Relaxed surfaces of InSb2Al2Bi (P3m1)

Miller indices refer to the conventional cell with roughly a = 4.4 Å, c = 11.0 Å. A slab's termination, or an adsorbate's site, needn't be the most stable one. Unless it was free, the lattice is the bulk crystal's, which may come from another functional.

A (11-20) slab (10 Al, 5 Bi, 5 In and 10 Sb atoms), relaxed in r2SCAN+rVV10:
30
Lattice="7.7447 0 0 0 11.0238 0 0 0 23.4028" pbc="T T F"
Bi 5.008 9.894 6.634
Sb 7.711 2.892 7.097
Sb 2.548 6.349 7.119
In 7.413 0.124 7.576
Al 4.892 7.414 7.802
Al 2.306 3.843 7.905
In 4.053 10.85 9.235
Al 6.589 3.576 9.435
Al 1.417 7.053 9.448
Bi 1.393 9.801 9.393
Sb 4.039 2.665 9.515
Sb 6.572 6.267 9.516
Sb 0.093 2.768 11.701
Al 2.696 3.522 11.701
Sb 2.68 6.231 11.701
Al 5.25 7.111 11.701
Bi 5.214 9.855 11.701
In 0.126 10.951 11.701
Sb 4.039 2.665 13.888
Sb 6.572 6.267 13.887
Al 6.589 3.576 13.968
Al 1.417 7.053 13.955
Bi 1.393 9.801 14.009
In 4.053 10.85 14.168
Al 2.306 3.843 15.498
Al 4.892 7.414 15.601
In 7.413 0.124 15.827
Sb 7.711 2.892 16.306
Sb 2.548 6.349 16.284
Bi 5.008 9.894 16.768

A (01-14) slab (10 Al, 5 Bi, 5 In and 10 Sb atoms), relaxed in r2SCAN+rVV10 with the first 6 atoms held:
30
Lattice="4.4714 0 0 0 19.0117 0 0 0 23.6745" pbc="T T F"
Sb 0 7.94 11.721
In 2.236 3.151 11.771
Al 2.236 9.47 11.798
Sb 0 14.178 11.86
Al 2.236 15.711 11.933
Bi 0 1.437 11.954
Bi 0 13.517 6.959
Sb 0 1.596 7.103
Sb 0 7.874 7.254
In 2.236 15.066 7.765
Al 2.236 2.8 7.926
Al 2.236 9.102 8.048
In 0 19.007 9.446
Sb 2.236 4.899 9.527
Al 0 6.412 9.502
Al 0 12.654 9.593
Bi 2.236 17.219 9.631
Sb 2.236 11.142 9.715
Sb 2.236 11.1 13.919
Al 0 12.604 14.035
Sb 2.236 17.338 14.084
Bi 2.236 4.742 14.2
In 0 6.547 14.232
Al 0 18.859 14.225
Al 2.236 15.196 15.639
Al 2.236 2.512 15.727
In 2.236 9.192 15.951
Sb 0 13.933 16.366
Sb 0 1.253 16.493
Bi 0 7.738 16.913

A (01-13) slab (10 Al, 5 Bi, 5 In and 10 Sb atoms), relaxed in r2SCAN+rVV10 with the first 10 atoms held:
30
Lattice="4.4714 0 0 -2.2357 16.015 0 0 0 27.0654" pbc="T T F"
Sb 2.236 4.744 11.548
Al 0 6.248 11.839
Sb 2.236 10.901 12.561
Al 0 12.408 12.848
Bi 0 1.082 13.533
In 2.236 2.805 13.592
Sb 0 7.553 14.214
Al 2.236 9.057 14.504
Sb 0 13.71 15.226
Al 2.236 15.217 15.513
Sb 2.236 5.289 7.189
Bi 2.236 11.015 7.673
Al 0 6.355 8.118
Sb 0 1.971 8.679
In 0 12.417 8.736
Al 2.236 3.402 9.157
Sb 0 8.198 10.04
Al 2.236 9.704 10.102
In 0 0.112 10.728
Bi 0 14.309 10.873
Bi 2.236 4.165 16.204
In 0 5.954 16.594
Sb 2.236 10.405 16.822
Al 0 11.867 17.158
Al 2.236 1.898 17.574
Sb 0 0.489 17.958
In 2.236 8.3 18.646
Al 2.236 14.124 19.141
Bi 0 6.731 19.418
Sb 0 12.813 19.691
